Relaxed structures: amorphous Fe62B15Co15C8

A learned potential made each cell by melting and quenching, and DFT then relaxed it at 0 K.

A cell of the glass, with its volume free (15 B, 8 C, 15 Co and 62 Fe atoms), relaxed in r2SCAN:
100
Lattice="10.0739 0 0 0 10.0739 0 0 0 10.0739" pbc="T T T"
Co 9.769 7.473 0.004
Fe 5.314 4.239 0.123
Co 1.67 3.953 0.188
Fe 7.519 5.694 0.163
Fe 1.33 1.674 0.47
Fe 5.505 8.816 0.504
Fe 2.804 9.516 0.535
B 3.418 1.293 0.824
Fe 5.413 1.805 0.815
Fe 9.264 3.457 0.825
C 9.121 6.041 1.141
B 9.034 9.088 1.192
Fe 7.296 0.129 1.424
Fe 7.007 3.497 1.508
Fe 3.436 5.194 1.499
Co 0.851 5.615 1.597
Fe 3.685 7.584 1.558
Fe 7.5 7.604 1.572
C 8.082 1.89 1.733
Fe 1.011 8.651 1.729
Fe 9.712 0.807 2.03
Fe 3.184 2.907 2.03
Fe 5.806 5.741 2.196
C 5.618 7.707 2.191
Fe 4.454 0.256 2.425
B 5.125 3.612 2.354
Fe 0.72 3.104 2.568
Fe 8.269 5.172 2.649
Co 9.59 7.204 2.763
B 2.768 8.934 2.796
Fe 2.103 0.904 2.896
B 2.057 4.635 3.015
Fe 6.494 1.658 3.164
Fe 6.321 9.105 3.317
Fe 8.595 2.739 3.446
Fe 2.028 6.812 3.413
Fe 8.71 9.137 3.525
Fe 4.531 7.371 3.764
Fe 3.989 4.706 3.864
Fe 6.435 4.064 4.04
Fe 0.209 5.163 4.035
Co 1.096 9.123 4.102
Fe 4.312 2.233 4.191
Fe 2.06 3.043 4.445
Co 0.078 1.303 4.625
Fe 7.727 6.599 4.598
Fe 3.696 9.454 4.573
B 5.526 0.504 4.683
B 8.456 4.431 4.787
C 3.356 6.257 4.8
B 9.971 3.369 4.953
Fe 7.651 0.594 5.074
Fe 0.001 7.272 5.284
B 9.552 9.593 5.359
Co 2.211 0.826 5.622
B 5.003 4.008 5.609
Fe 5.991 8.655 5.571
Fe 2.011 5.187 5.694
Fe 2.53 7.677 5.783
Fe 5.03 6.228 5.873
Co 5.891 2.226 5.986
Fe 8.356 2.703 6.182
Fe 6.991 4.773 6.298
Co 0.98 2.702 6.538
B 6.88 6.966 6.505
Fe 8.198 8.636 6.516
Fe 3.398 2.698 6.645
Fe 9.698 4.883 6.636
B 4.21 8.283 6.612
Fe 4.412 0.344 6.684
Fe 0.927 9.183 6.74
Fe 9.343 0.617 7.395
Fe 6.856 0.457 7.495
Co 0.846 6.87 7.617
Fe 4.821 4.227 7.699
Fe 3.538 6.421 7.761
Fe 8.455 6.674 7.896
C 8.055 2.094 7.969
Co 1.979 4.554 8.001
Fe 5.728 8.313 7.983
Fe 2.034 0.847 8.135
B 9.55 8.493 8.147
Fe 6.224 5.955 8.198
Fe 2.877 8.633 8.273
C 1.815 2.72 8.409
Co 6.024 2.326 8.606
Fe 9.934 2.83 8.554
Fe 7.752 3.996 8.614
Co 4.381 0.437 9.047
Fe 9.943 5.226 9.243
Fe 3.523 2.718 9.32
Fe 7.853 8.943 9.33
B 3.474 4.913 9.394
Co 0.272 9.807 9.521
B 6.357 0.38 9.559
C 6.636 7.391 9.602
Fe 8.282 1.425 9.791
Fe 2.133 6.545 9.822
Co 4.777 6.563 9.832
C 1.457 8.347 9.825

A cell of the glass, with its volume free (15 B, 8 C, 15 Co and 62 Fe atoms), relaxed in r2SCAN:
100
Lattice="10.0655 0 0 0 10.0655 0 0 0 10.0655" pbc="T T T"
B 7.559 1.746 0.257
Co 4.318 2.603 0.479
Fe 9.589 2.61 0.58
Fe 9.351 5.691 0.565
Fe 8.704 0.079 0.662
Fe 3.289 4.766 0.674
Fe 6.735 8.466 0.838
Fe 3.273 0.562 0.963
Co 0.814 0.733 1.146
B 7.173 5.011 1.111
Fe 1.579 6.98 1.224
C 3.448 6.543 1.355
Fe 6.407 3.063 1.463
Fe 5.393 6.231 1.464
Fe 6.045 0.569 1.551
Fe 1.047 4.398 1.626
Co 9.58 8.089 1.639
B 1.65 9.062 1.738
Fe 3.751 8.373 1.842
Co 2.319 2.569 2.028
Co 8.722 4.138 2.288
Fe 7.855 6.572 2.276
B 4.327 1.826 2.426
Fe 8.139 1.533 2.513
B 7.814 9.285 2.478
Fe 4.241 3.984 2.693
Fe 2.297 0.455 3.168
Fe 0.216 6.034 3.244
Fe 2.975 6.157 3.2
Fe 6.092 8.12 3.187
Fe 6.502 4.716 3.27
Fe 9.736 9.899 3.256
Co 4.608 0.055 3.504
Fe 0.349 2.288 3.533
Fe 1.443 8.173 3.642
B 4.09 7.956 3.844
Fe 1.8 4.173 3.889
C 9.781 4.183 3.928
Fe 5.832 2.219 4.014
C 7.007 6.53 4.022
Fe 8.633 7.937 4.075
Co 3.327 2.409 4.323
Fe 7.023 0.008 4.395
Fe 8.222 3.116 4.52
Fe 5.026 6.195 4.513
B 3.081 9.205 4.558
B 8.891 1.191 4.663
B 4.672 3.964 4.687
Fe 8.451 5.464 4.927
C 1.692 5.992 4.865
C 0.159 8.792 5.009
Fe 1.153 0.427 5.243
Fe 2.922 7.34 5.481
Fe 4.979 8.701 5.632
Fe 0.249 7.007 5.658
Fe 3.49 0.614 5.84
Fe 6.31 4.294 5.763
Co 3.092 4.745 5.788
Fe 6.915 7.34 5.78
Fe 0.444 4.421 5.914
Fe 8.832 9.707 6.031
Fe 7.144 1.595 6.307
Co 9.778 2.039 6.314
Co 4.804 2.578 6.326
B 6.884 9.317 6.606
Fe 2.083 2.525 6.755
Fe 8.219 3.69 7.015
Fe 4.555 6.246 7.084
C 2.088 0.391 7.16
Fe 0.811 8.978 7.182
Fe 5.319 0.349 7.302
Fe 2.014 6.588 7.528
C 0.172 7.186 7.532
Fe 6.922 5.691 7.579
Fe 8.369 7.89 7.62
Co 3.386 8.701 7.626
B 2.085 4.397 7.675
B 6.136 3.732 7.784
Fe 9.329 5.59 7.976
Fe 5.867 7.988 8.054
Fe 0.204 3.408 8.343
Fe 3.978 3.501 8.251
Fe 3.416 1.096 8.448
Fe 8.641 1.613 8.474
B 3.315 5.347 8.602
B 9.272 9.616 8.582
Fe 0.89 0.863 8.733
Fe 7.175 9.945 8.75
Fe 5.954 2.055 8.955
Fe 0.224 7.753 9.349
Fe 7.744 3.874 9.445
Fe 1.322 5.347 9.443
Co 5.466 4.848 9.507
Co 3.774 6.989 9.596
Fe 4.756 9.413 9.624
Fe 2.032 2.822 9.702
Co 7.386 6.531 9.695
B 8.402 8.395 9.674
Co 2.203 8.962 9.73
C 5.573 7.325 9.863

A cell of the glass, with its volume free (15 B, 8 C, 15 Co and 62 Fe atoms), relaxed in r2SCAN:
100
Lattice="10.1012 0 0 0 10.1012 0 0 0 10.1012" pbc="T T T"
Fe 6.165 8.378 0.078
Co 1.632 5.076 0.198
C 5.429 6.365 0.32
Fe 2.927 1.486 0.404
Fe 7.341 6.035 0.393
Fe 3.657 7.22 0.377
Fe 9.365 3.79 0.501
Fe 0.408 1.03 0.622
Fe 5.316 2.831 0.64
B 7.136 3.997 0.815
B 8.64 1.734 0.936
B 1.234 2.972 1.095
Co 3.951 9.522 1.184
Fe 3.232 3.692 1.27
Fe 10.071 8.835 1.327
Fe 9.887 6.314 1.44
Co 6.254 0.078 1.658
B 1.905 10.051 1.655
Fe 5.42 5.005 1.859
Fe 7.851 7.907 1.87
Co 2.032 7.995 1.992
Fe 7.253 2.542 2.217
Fe 5.292 7.515 2.231
Fe 8.409 0.248 2.495
Fe 1.107 4.466 2.515
Fe 8.131 4.94 2.462
Fe 9.723 2.458 2.56
Fe 4.689 1.717 2.739
Fe 1.981 1.893 2.735
Fe 3.039 5.977 2.791
B 4.823 9.507 2.988
C 8.774 6.652 3.112
Fe 0.461 0.021 3.355
Fe 2.838 9.813 3.543
Fe 3.436 3.723 3.642
B 8.48 3.504 3.888
Fe 0.63 6.491 3.897
Co 6.764 6.652 3.925
B 2.341 7.679 3.941
Fe 6.601 9.164 3.908
Fe 6.393 3.972 3.98
Fe 8.875 8.219 4.243
B 3.194 1.76 4.397
Fe 4.296 7.88 4.396
B 1.964 4.953 4.483
C 8.198 10.088 4.462
Co 0.359 3.665 4.656
Fe 9.052 1.682 4.787
Fe 4.744 5.525 4.786
Fe 4.686 0.231 4.913
Fe 8.69 5.58 4.868
Fe 1.081 8.607 5.159
Fe 1.344 1.198 5.389
Fe 4.87 2.64 5.389
Co 2.547 6.486 5.688
C 9.952 7.17 5.669
Fe 6.841 0.814 5.785
Fe 7.91 3.464 5.896
Co 2.552 3.558 5.928
C 5.895 4.098 5.942
B 3.329 1.528 6.102
Fe 6.016 8.218 6.088
Fe 9.271 9.767 6.11
Co 0.424 5.388 6.378
Fe 3.108 8.926 6.402
Fe 6.843 5.645 6.481
B 4.372 7.008 6.562
C 1.25 9.825 6.693
Fe 8.437 7.339 6.927
Fe 0.23 2.917 6.984
Fe 4.425 4.887 7.145
Fe 4.832 0.691 7.243
Co 8.345 1.526 7.494
Fe 6.135 2.831 7.468
Fe 0.669 7.997 7.519
Co 2.423 1.014 7.71
Fe 2.057 4.701 7.948
Fe 6.936 9.295 7.962
C 6.623 1.078 8.123
B 8.945 9.15 8.085
Fe 0.265 0.581 8.19
Co 8.428 3.979 8.169
Fe 2.92 6.898 8.165
B 7.783 5.964 8.386
Fe 5.754 6.824 8.364
Fe 3.834 2.872 8.543
Fe 4.37 8.764 8.53
Fe 9.924 5.64 8.785
C 3.688 0.456 8.972
Fe 6.233 4.535 9.098
B 9.352 2.182 9.153
Fe 1.286 2.843 9.155
B 0.024 9.123 9.413
Fe 8.634 7.657 9.451
Fe 5.467 0.707 9.639
Co 4.001 5.057 9.613
Fe 2.111 9.401 9.646
Co 7.373 2.36 9.655
Co 1.107 7.319 9.801
Fe 8.201 10.091 9.961

A cell of the glass, with its volume free (15 B, 8 C, 15 Co and 62 Fe atoms), relaxed in r2SCAN:
100
Lattice="10.0856 0 0 0 10.0856 0 0 0 10.0856" pbc="T T T"
Fe 1.728 2.05 0.14
Fe 9.401 3.823 0.22
Fe 1.998 4.472 0.429
Co 4.194 5.829 0.529
Fe 9.241 1.296 0.632
B 6.38 6.329 0.639
Fe 1.345 9.733 0.557
Fe 0.062 6.2 0.731
Fe 3.775 8.692 0.688
Fe 5.927 0.268 0.816
B 7.901 9.594 0.877
Fe 4.447 2.856 1.32
B 0.523 8.076 1.396
Fe 7.173 2.714 1.521
B 0.549 2.933 1.469
Fe 8.17 7.56 1.583
B 0.912 1.21 1.927
Fe 2.373 6.869 1.942
Fe 3.16 0.747 1.993
B 7.727 0.832 2.097
B 3.061 4.692 2.122
Fe 8.252 5.049 2.097
C 4.913 9.424 2.136
Fe 5.833 4.976 2.246
Fe 5.422 7.437 2.174
Fe 9.405 9.685 2.438
Co 2.165 2.867 2.646
Fe 0.639 4.737 2.636
B 4.094 5.905 2.762
Fe 9.255 2.529 2.941
Fe 1.653 9.131 2.875
B 5.856 2.961 3.038
Fe 6.834 9.216 3.012
Fe 5.223 1.08 3.091
Fe 0 7.083 3.114
Fe 3.896 8.852 3.646
Fe 4.109 3.738 3.709
Co 7.387 6.68 3.771
B 8.621 8.307 3.753
Fe 0.904 1.084 3.964
Fe 7.354 1.494 4.128
Co 6.919 4.185 4.146
Fe 2.529 5.516 4.077
C 0.622 5.81 4.467
B 5.867 7.937 4.466
Fe 3.263 1.08 4.58
Co 5.061 6.022 4.555
Fe 9.19 4.532 4.733
Fe 1.691 7.609 4.851
Co 10.075 9.243 4.927
C 1.964 9.637 4.888
Fe 1.326 3.224 4.955
Fe 5.413 2.466 5.268
C 4.506 7.949 5.261
Fe 7.569 8.799 5.425
Fe 5.438 9.965 5.396
Co 9.219 1.525 5.497
Fe 9.316 7.018 5.486
C 5.647 4.45 5.641
C 2.848 2.423 5.923
Fe 3.582 4.206 6.077
Fe 7.125 5.88 6.1
Fe 3.357 6.705 6.248
Co 7.603 3.424 6.284
Fe 1.238 5.359 6.285
Fe 3.229 9.108 6.331
Co 1.596 0.954 6.42
B 5.042 5.568 6.721
Fe 6.809 1.222 6.84
Fe 5.674 7.744 6.809
Fe 9.85 3.24 6.969
Fe 4.054 1.511 7.149
Fe 9.166 9.683 7.052
C 8.675 1.603 7.441
Co 9.046 5.391 7.353
Fe 0.941 7.52 7.424
B 6.98 9.232 7.389
Fe 1.932 3.277 7.648
Fe 5.583 3.668 7.58
Co 8.158 7.614 7.739
B 7.308 4.743 8.109
Fe 3.238 5.419 8.33
Fe 5.208 9.785 8.266
B 2.332 1.439 8.358
Fe 0.228 1.195 8.495
Co 5.837 6.095 8.548
Fe 3.906 7.711 8.52
Fe 2.165 9.472 8.457
Fe 7.923 2.863 8.734
Co 0.778 5.133 8.698
C 9.738 6.792 8.785
Fe 7.772 0.309 8.987
Fe 3.761 3.176 9.113
Co 5.833 1.934 9.229
Fe 8.127 5.954 9.599
Fe 6.645 8.236 9.64
Fe 3.746 0.817 9.736
Co 1.878 7.259 9.716
Fe 9.462 8.609 9.69
Fe 6.256 4.28 10.016
